Relaxed structures from a DFT study of Ti on Si's site at the Frank partial of interstitial type in Si (Fd-3m)

They can include metastable forms and reference structures, such as a clean host or a free molecule. Learned potentials proposed many of the starting structures, and made any amorphous part.

The defect in the dipole's cell (Si623Ti), relaxed in r2SCAN:
624
Lattice="20.0514 -20.3168 -0.0005 20.2121 20.3168 -0.0013 0 0 15.3992" pbc="T T T"
Si 25.354 -12.399 0.017
Si 25.371 -10.057 0.049
Si 18.652 -9.757 0.019
Si 14.123 -9.152 0.009
Si 20.901 -9.011 0.035
Si 14.139 -6.763 0.044
Si 25.571 6.792 0.032
Si 18.8 9.018 0.033
Si 25.585 9.185 -0.001
Si 21.048 9.77 0.013
Si 14.337 12.39 0.016
Si 27.656 -9.533 0.089
Si 27.653 -7.153 0.096
Si 20.928 -6.659 0.069
Si 29.915 -6.574 0.098
Si 23.209 -5.975 0.083
Si 16.375 -5.894 0.064
Si 29.971 -4.18 0.111
Si 23.257 -3.598 0.114
Si 16.389 -3.515 0.111
Si 25.554 -2.911 0.123
Si 11.801 -2.809 0.119
Si 18.67 -2.737 0.115
Ti 30.393 -0.178 0.082
Si 21.049 2.75 0.111
Si 27.952 2.878 0.096
Si 23.329 3.531 0.097
Si 16.456 3.601 0.128
Si 23.338 5.913 0.054
Si 16.499 5.976 0.09
Si 9.776 6.556 0.124
Si 18.778 6.667 0.068
Si 12.041 7.136 0.109
Si 12.039 9.518 0.089
Si 14.324 10.048 0.051
Si 25.579 -0.493 0.188
Si 18.722 -0.366 0.177
Si 21.001 0.377 0.169
Si 14.168 2.892 0.159
Si 9.755 4.16 0.172
Si 27.817 0.366 0.289
Si 14.177 0.472 0.272
Si 11.914 -0.295 0.425
Si 8.29 -1.335 1.477
Si 31.509 1.558 1.5
Si 6.001 -1.135 1.604
Si 33.721 -1.118 1.688
Si 5.94 1.126 1.661
Si 33.743 1.152 1.685
Si 3.828 1.954 1.749
Si 37.786 1.98 1.75
Si 22.071 18.351 1.741
Si 19.723 -19.147 1.764
Si 6.383 -4.762 1.844
Si 8.501 -3.63 1.843
Si 35.833 -1.949 1.772
Si 22.125 16.009 1.84
Si 19.921 19.158 1.763
Si 24.112 -16.064 1.875
Si 17.555 -15.994 1.852
Si 19.751 -15.204 1.865
Si 26.44 -13.256 1.941
Si 13.105 -13.153 1.884
Si 19.753 -12.872 1.904
Si 15.284 -12.202 1.9
Si 21.988 -12.146 1.921
Si 15.285 -9.851 1.931
Si 10.813 -9.561 1.898
Si 17.513 -9.006 1.948
Si 10.858 -7.184 1.892
Si 33.348 -4.771 1.921
Si 35.633 -4.251 1.88
Si 31.234 3.8 1.897
Si 6.357 4.736 1.9
Si 33.352 4.853 1.864
Si 28.847 7.233 1.893
Si 22.198 9.032 1.94
Si 28.89 9.609 1.896
Si 24.426 9.892 1.921
Si 17.704 12.152 1.918
Si 24.431 12.249 1.887
Si 19.938 12.883 1.897
Si 26.613 13.229 1.868
Si 19.932 15.214 1.859
Si 28.74 -10.448 2.019
Si 22.013 -9.81 1.957
Si 24.289 -9.185 1.976
Si 31.001 -7.5 2.017
Si 24.315 -6.82 2.006
Si 17.529 -6.646 1.985
Si 26.598 -6.21 2.024
Si 12.981 -6.025 1.972
Si 19.792 -5.877 1.998
Si 26.646 -3.801 2.046
Si 12.97 -3.59 2.034
Si 19.828 -3.514 2.034
Si 22.12 -2.787 2.042
Si 15.233 -2.734 2.043
Si 24.498 2.749 2.02
Si 19.893 3.528 2.032
Si 26.753 3.621 2.009
Si 19.922 5.892 1.995
Si 26.733 6.061 1.959
Si 13.109 6.203 2.038
Si 22.185 6.669 1.976
Si 15.39 6.821 2.012
Si 8.693 7.49 2.034
Si 15.412 9.184 1.979
Si 17.686 9.816 1.955
Si 10.955 10.437 2.016
Si 13.258 13.23 1.953
Si 28.935 -3.181 2.071
Si 22.172 -0.411 2.083
Si 24.46 0.349 2.11
Si 17.58 0.421 2.109
Si 17.603 2.797 2.055
Si 10.791 3.153 2.132
Si 13.071 3.796 2.075
Si 15.31 -0.34 2.168
Si 28.886 -0.726 2.335
Si 10.87 0.717 2.426
Si 8.815 -0.065 3.34
Si 30.925 0.158 3.289
Si 5.022 -1.924 3.552
Si 32.531 -1.571 3.61
Si 7.136 1.595 3.584
Si 34.691 1.957 3.62
Si 20.738 -18.344 3.697
Si 2.864 -1.159 3.659
Si 36.836 -1.141 3.691
Si 2.826 1.154 3.675
Si 36.831 1.173 3.693
Si 18.921 18.353 3.7
Si 20.825 -16.002 3.787
Si 23.043 -15.266 3.804
Si 16.478 -15.217 3.788
Si 23.077 -12.952 3.843
Si 16.439 -12.895 3.822
Si 18.65 -12.093 3.835
Si 11.959 -10.213 3.827
Si 9.708 -6.532 3.807
Si 5.178 -4.213 3.76
Si 9.725 -4.143 3.791
Si 32.256 -3.867 3.817
Si 7.44 3.878 3.821
Si 29.975 4.225 3.821
Si 34.524 4.249 3.782
Si 29.987 6.602 3.822
Si 32.131 7.745 3.81
Si 25.584 9.186 3.849
Si 27.742 10.261 3.822
Si 21.05 12.112 3.826
Si 27.784 12.624 3.8
Si 23.262 12.922 3.809
Si 16.616 12.954 3.843
Si 23.222 15.244 3.77
Si 16.647 15.268 3.807
Si 18.861 16.01 3.784
Si 25.357 -12.396 3.867
Si 25.374 -10.052 3.9
Si 18.656 -9.752 3.87
Si 27.659 -9.526 3.94
Si 14.122 -9.153 3.86
Si 20.904 -9.006 3.886
Si 27.659 -7.143 3.95
Si 14.139 -6.763 3.894
Si 20.931 -6.655 3.919
Si 23.212 -5.969 3.934
Si 16.376 -5.893 3.914
Si 27.926 2.856 3.943
Si 23.333 3.528 3.941
Si 23.339 5.911 3.901
Si 16.499 5.976 3.94
Si 18.778 6.667 3.918
Si 25.571 6.793 3.882
Si 18.801 9.019 3.883
Si 12.039 9.518 3.939
Si 21.049 9.77 3.863
Si 14.325 10.042 3.906
Si 14.341 12.381 3.876
Si 29.922 -6.562 3.955
Si 29.948 -4.162 3.995
Si 23.264 -3.592 3.963
Si 16.391 -3.514 3.96
Si 25.557 -2.886 3.981
Si 11.8 -2.81 3.969
Si 18.672 -2.737 3.962
Si 18.733 -0.366 4.018
Si 21.018 0.377 4.004
Si 21.053 2.749 3.956
Si 14.168 2.892 4.008
Si 16.456 3.601 3.977
Si 9.755 4.159 4.022
Si 9.776 6.555 3.974
Si 12.041 7.137 3.959
Si 25.581 -0.461 4.068
Si 14.176 0.471 4.12
Si 27.855 0.333 4.205
Si 11.913 -0.295 4.273
Si 8.286 -1.335 5.327
Si 31.375 1.37 5.35
Si 5.997 -1.135 5.456
Si 33.722 -1.104 5.546
Si 5.931 1.126 5.516
Si 33.665 1.159 5.494
Si 19.744 -19.147 5.632
Si 35.83 -1.942 5.613
Si 3.816 1.953 5.608
Si 37.815 1.984 5.629
Si 22.075 18.349 5.597
Si 19.927 19.158 5.623
Si 24.111 -16.065 5.727
Si 17.563 -15.991 5.709
Si 19.756 -15.202 5.719
Si 13.085 -13.193 5.731
Si 15.269 -12.223 5.749
Si 10.857 -7.184 5.743
Si 6.382 -4.762 5.696
Si 33.33 -4.731 5.748
Si 35.624 -4.245 5.724
Si 8.501 -3.63 5.694
Si 31.199 3.669 5.709
Si 6.356 4.736 5.749
Si 33.316 4.799 5.71
Si 24.43 12.25 5.738
Si 19.939 12.882 5.749
Si 26.613 13.229 5.721
Si 19.935 15.214 5.713
Si 22.128 16.008 5.692
Si 26.439 -13.256 5.791
Si 19.756 -12.871 5.756
Si 21.99 -12.145 5.772
Si 15.277 -9.866 5.781
Si 22.013 -9.809 5.808
Si 10.812 -9.561 5.751
Si 24.289 -9.184 5.827
Si 17.506 -9.014 5.798
Si 17.525 -6.652 5.834
Si 12.981 -6.025 5.823
Si 19.788 -5.88 5.847
Si 19.922 5.892 5.844
Si 26.727 6.056 5.81
Si 22.185 6.668 5.824
Si 28.84 7.238 5.754
Si 22.199 9.031 5.79
Si 15.413 9.181 5.832
Si 28.887 9.612 5.75
Si 17.687 9.815 5.807
Si 24.425 9.893 5.771
Si 17.706 12.151 5.77
Si 13.252 13.257 5.79
Si 28.741 -10.446 5.869
Si 31.002 -7.497 5.87
Si 24.313 -6.82 5.856
Si 26.593 -6.205 5.876
Si 26.635 -3.796 5.903
Si 12.97 -3.59 5.883
Si 19.825 -3.516 5.882
Si 28.912 -3.151 5.948
Si 22.116 -2.787 5.891
Si 15.233 -2.735 5.892
Si 22.154 -0.411 5.936
Si 17.604 2.796 5.902
Si 24.485 2.75 5.874
Si 19.893 3.527 5.878
Si 26.742 3.615 5.863
Si 13.072 3.796 5.924
Si 13.11 6.202 5.887
Si 15.391 6.819 5.864
Si 8.693 7.491 5.884
Si 10.956 10.439 5.866
Si 15.311 -0.34 6.013
Si 17.581 0.42 5.95
Si 24.429 0.352 5.97
Si 10.792 3.152 5.981
Si 28.846 -0.709 6.22
Si 10.874 0.716 6.275
Si 8.819 -0.066 7.187
Si 30.858 0.086 7.215
Si 5.02 -1.923 7.406
Si 7.143 1.596 7.429
Si 32.528 -1.579 7.467
Si 2.862 -1.158 7.516
Si 36.818 -1.141 7.545
Si 2.817 1.155 7.54
Si 36.776 1.173 7.53
Si 34.619 1.943 7.459
Si 20.726 -18.346 7.574
Si 20.824 -16.003 7.641
Si 16.463 -15.226 7.637
Si 5.177 -4.212 7.612
Si 9.726 -4.143 7.641
Si 34.506 4.237 7.63
Si 23.222 15.244 7.623
Si 18.854 16.013 7.632
Si 18.907 18.356 7.551
Si 23.042 -15.267 7.655
Si 23.075 -12.953 7.694
Si 16.429 -12.904 7.671
Si 25.355 -12.397 7.717
Si 18.643 -12.099 7.684
Si 11.958 -10.225 7.676
Si 25.373 -10.054 7.75
Si 18.65 -9.758 7.72
Si 14.119 -9.16 7.709
Si 20.899 -9.012 7.735
Si 14.137 -6.769 7.744
Si 9.708 -6.533 7.658
Si 32.25 -3.871 7.67
Si 7.441 3.88 7.67
Si 29.971 4.175 7.652
Si 29.992 6.566 7.662
Si 25.568 6.793 7.732
Si 32.126 7.727 7.659
Si 18.802 9.017 7.733
Si 25.583 9.185 7.699
Si 21.049 9.769 7.713
Si 27.742 10.258 7.677
Si 21.051 12.111 7.677
Si 14.335 12.397 7.716
Si 27.784 12.622 7.652
Si 23.262 12.922 7.66
Si 16.613 12.958 7.691
Si 16.639 15.273 7.654
Si 27.658 -9.526 7.789
Si 27.656 -7.144 7.798
Si 20.925 -6.661 7.769
Si 29.919 -6.563 7.806
Si 23.205 -5.974 7.783
Si 16.372 -5.897 7.763
Si 29.939 -4.166 7.842
Si 23.25 -3.598 7.815
Si 16.388 -3.518 7.809
Si 25.536 -2.889 7.834
Si 11.802 -2.81 7.819
Si 18.668 -2.739 7.812
Si 21.044 2.749 7.807
Si 27.904 2.83 7.798
Si 23.322 3.531 7.793
Si 16.459 3.598 7.827
Si 23.335 5.913 7.753
Si 16.501 5.973 7.789
Si 9.777 6.556 7.823
Si 18.779 6.666 7.768
Si 12.042 7.137 7.808
Si 12.039 9.518 7.787
Si 14.323 10.052 7.751
Si 25.531 -0.466 7.932
Si 18.717 -0.367 7.867
Si 20.992 0.376 7.851
Si 14.17 2.891 7.857
Si 9.756 4.16 7.872
Si 14.18 0.471 7.969
Si 11.917 -0.295 8.122
Si 27.79 0.306 8.062
Si 8.292 -1.335 9.175
Si 31.351 1.342 9.238
Si 6.004 -1.135 9.305
Si 33.701 -1.107 9.415
Si 5.946 1.126 9.363
Si 33.638 1.155 9.37
Si 22.061 18.353 9.449
Si 19.682 -19.146 9.491
Si 6.383 -4.76 9.545
Si 8.502 -3.629 9.543
Si 35.813 -1.94 9.472
Si 3.836 1.954 9.453
Si 37.729 1.972 9.497
Si 22.122 16.01 9.541
Si 19.908 19.159 9.478
Si 24.114 -16.064 9.576
Si 17.545 -16 9.559
Si 19.743 -15.21 9.568
Si 26.441 -13.256 9.641
Si 13.08 -13.206 9.583
Si 19.747 -12.878 9.606
Si 15.262 -12.23 9.599
Si 21.983 -12.15 9.621
Si 15.273 -9.873 9.631
Si 10.811 -9.569 9.599
Si 17.502 -9.019 9.648
Si 10.857 -7.19 9.592
Si 33.326 -4.733 9.6
Si 35.619 -4.244 9.575
Si 31.187 3.648 9.555
Si 6.359 4.736 9.599
Si 33.303 4.784 9.564
Si 28.851 7.208 9.602
Si 22.198 9.03 9.641
Si 28.892 9.591 9.598
Si 24.425 9.891 9.622
Si 17.704 12.153 9.619
Si 24.431 12.249 9.588
Si 19.937 12.884 9.598
Si 26.612 13.232 9.57
Si 13.25 13.256 9.64
Si 19.93 15.216 9.561
Si 28.741 -10.448 9.717
Si 22.008 -9.815 9.657
Si 24.284 -9.19 9.676
Si 31.001 -7.504 9.716
Si 24.307 -6.827 9.705
Si 17.52 -6.657 9.684
Si 26.587 -6.211 9.725
Si 12.98 -6.028 9.672
Si 19.782 -5.885 9.697
Si 26.625 -3.804 9.747
Si 12.97 -3.592 9.733
Si 19.816 -3.522 9.734
Si 22.103 -2.793 9.743
Si 15.233 -2.736 9.742
Si 24.471 2.748 9.724
Si 19.892 3.527 9.732
Si 26.728 3.616 9.709
Si 19.922 5.891 9.696
Si 26.725 6.052 9.659
Si 13.11 6.202 9.736
Si 22.184 6.668 9.677
Si 15.392 6.819 9.71
Si 8.694 7.49 9.733
Si 15.413 9.182 9.675
Si 17.686 9.817 9.655
Si 10.956 10.435 9.714
Si 28.9 -3.159 9.792
Si 22.113 -0.415 9.784
Si 24.366 0.35 9.811
Si 17.581 0.419 9.806
Si 17.603 2.795 9.754
Si 10.792 3.153 9.831
Si 13.073 3.795 9.773
Si 15.312 -0.341 9.866
Si 28.83 -0.716 10.05
Si 10.876 0.716 10.124
Si 8.823 -0.067 11.038
Si 30.804 0.103 11.137
Si 5.023 -1.924 11.251
Si 32.485 -1.572 11.331
Si 7.147 1.595 11.281
Si 20.737 -18.346 11.397
Si 2.867 -1.159 11.358
Si 36.792 -1.143 11.409
Si 2.826 1.154 11.373
Si 36.685 1.17 11.417
Si 34.49 1.91 11.394
Si 18.888 18.359 11.407
Si 20.823 -16.004 11.487
Si 23.041 -15.267 11.503
Si 16.448 -15.239 11.487
Si 23.074 -12.954 11.542
Si 16.42 -12.915 11.522
Si 18.634 -12.106 11.534
Si 11.958 -10.228 11.525
Si 9.708 -6.533 11.505
Si 5.177 -4.212 11.46
Si 9.727 -4.144 11.49
Si 32.246 -3.871 11.521
Si 7.443 3.88 11.521
Si 29.987 4.145 11.516
Si 34.489 4.216 11.487
Si 30.002 6.544 11.519
Si 32.125 7.724 11.511
Si 25.584 9.184 11.549
Si 27.743 10.257 11.518
Si 21.05 12.111 11.525
Si 27.785 12.621 11.497
Si 23.261 12.922 11.508
Si 16.612 12.958 11.541
Si 23.221 15.244 11.47
Si 16.638 15.274 11.503
Si 18.851 16.014 11.481
Si 25.354 -12.399 11.566
Si 25.371 -10.057 11.598
Si 18.645 -9.764 11.569
Si 27.656 -9.532 11.637
Si 14.118 -9.161 11.559
Si 20.894 -9.017 11.585
Si 27.653 -7.152 11.645
Si 14.137 -6.769 11.594
Si 20.92 -6.666 11.618
Si 23.198 -5.982 11.632
Si 16.372 -5.898 11.614
Si 27.896 2.829 11.635
Si 23.326 3.531 11.648
Si 23.337 5.912 11.605
Si 16.499 5.976 11.639
Si 18.778 6.666 11.618
Si 25.57 6.791 11.583
Si 18.8 9.018 11.582
Si 12.04 9.516 11.637
Si 21.048 9.77 11.563
Si 14.325 10.044 11.597
Si 14.338 12.385 11.56
Si 29.917 -6.576 11.652
Si 29.937 -4.183 11.675
Si 23.243 -3.607 11.665
Si 16.387 -3.518 11.661
Si 25.528 -2.906 11.681
Si 11.802 -2.809 11.668
Si 18.667 -2.739 11.664
Si 25.464 -0.485 11.75
Si 18.718 -0.367 11.726
Si 20.995 0.376 11.715
Si 21.046 2.749 11.662
Si 14.169 2.892 11.708
Si 16.457 3.6 11.677
Si 9.757 4.16 11.721
Si 9.777 6.555 11.673
Si 12.042 7.135 11.657
Si 27.68 0.313 11.818
Si 14.179 0.472 11.82
Si 11.916 -0.295 11.973
Si 8.292 -1.336 13.025
Si 6.003 -1.135 13.153
Si 5.942 1.126 13.21
Si 19.721 -19.149 13.315
Si 35.764 -1.931 13.328
Si 33.634 -1.107 13.296
Si 33.404 1.151 13.308
Si 3.829 1.953 13.297
Si 37.783 1.975 13.304
Si 22.072 18.349 13.292
Si 19.923 19.157 13.316
Si 24.112 -16.065 13.425
Si 17.552 -15.999 13.403
Si 19.747 -15.207 13.415
Si 13.075 -13.211 13.434
Si 15.258 -12.231 13.449
Si 10.812 -9.563 13.446
Si 10.857 -7.186 13.44
Si 6.383 -4.763 13.393
Si 33.337 -4.763 13.434
Si 35.617 -4.242 13.423
Si 8.502 -3.631 13.392
Si 31.033 1.19 13.365
Si 31.192 3.566 13.419
Si 6.357 4.735 13.449
Si 33.283 4.776 13.411
Si 28.85 7.224 13.44
Si 28.891 9.602 13.441
Si 24.431 12.25 13.436
Si 19.937 12.884 13.447
Si 26.613 13.229 13.418
Si 19.93 15.216 13.408
Si 22.124 16.008 13.389
Si 26.439 -13.257 13.49
Si 19.749 -12.876 13.453
Si 21.984 -12.15 13.47
Si 15.274 -9.873 13.481
Si 22.008 -9.816 13.506
Si 24.283 -9.192 13.525
Si 17.502 -9.018 13.497
Si 17.522 -6.656 13.534
Si 12.98 -6.026 13.521
Si 19.785 -5.884 13.548
Si 19.922 5.892 13.546
Si 26.732 6.055 13.51
Si 22.184 6.669 13.526
Si 22.198 9.031 13.49
Si 15.412 9.183 13.527
Si 17.686 9.816 13.504
Si 24.425 9.892 13.471
Si 17.704 12.152 13.467
Si 13.253 13.235 13.482
Si 28.739 -10.45 13.567
Si 31.001 -7.509 13.564
Si 24.306 -6.83 13.553
Si 26.586 -6.222 13.571
Si 26.636 -3.819 13.592
Si 12.97 -3.591 13.583
Si 19.82 -3.52 13.585
Si 28.91 -3.165 13.614
Si 22.109 -2.791 13.594
Si 15.233 -2.735 13.593
Si 22.135 -0.414 13.649
Si 24.488 2.75 13.579
Si 17.602 2.796 13.605
Si 19.892 3.528 13.583
Si 26.749 3.616 13.56
Si 13.072 3.796 13.624
Si 13.11 6.203 13.587
Si 15.391 6.821 13.561
Si 8.692 7.489 13.583
Si 10.955 10.431 13.564
Si 28.835 -0.679 13.656
Si 15.31 -0.34 13.718
Si 17.579 0.421 13.66
Si 24.402 0.351 13.672
Si 10.792 3.153 13.681
Si 10.874 0.717 13.974
Si 8.82 -0.066 14.887
Si 5.024 -1.924 15.1
Si 7.143 1.595 15.13
Si 34.61 1.938 15.135
Si 20.739 -18.345 15.243
Si 32.462 -1.665 15.219
Si 2.867 -1.159 15.206
Si 36.814 -1.147 15.235
Si 2.827 1.154 15.222
Si 36.771 1.168 15.212
Si 18.905 18.355 15.243
Si 20.824 -16.003 15.335
Si 16.46 -15.227 15.332
Si 5.178 -4.213 15.309
Si 9.726 -4.144 15.34
Si 34.503 4.234 15.32
Si 27.785 12.621 15.347
Si 23.222 15.244 15.319
Si 16.639 15.271 15.349
Si 18.853 16.011 15.33
Si 23.042 -15.267 15.352
Si 23.075 -12.954 15.392
Si 16.43 -12.903 15.367
Si 18.643 -12.098 15.381
Si 11.962 -10.213 15.373
Si 9.708 -6.533 15.355
Si 32.298 -3.953 15.384
Si 7.441 3.879 15.37
Si 30.018 4.214 15.352
Si 30.003 6.593 15.36
Si 32.133 7.746 15.359
Si 27.744 10.257 15.367
Si 21.05 12.111 15.375
Si 23.262 12.922 15.358
Si 16.613 12.957 15.389
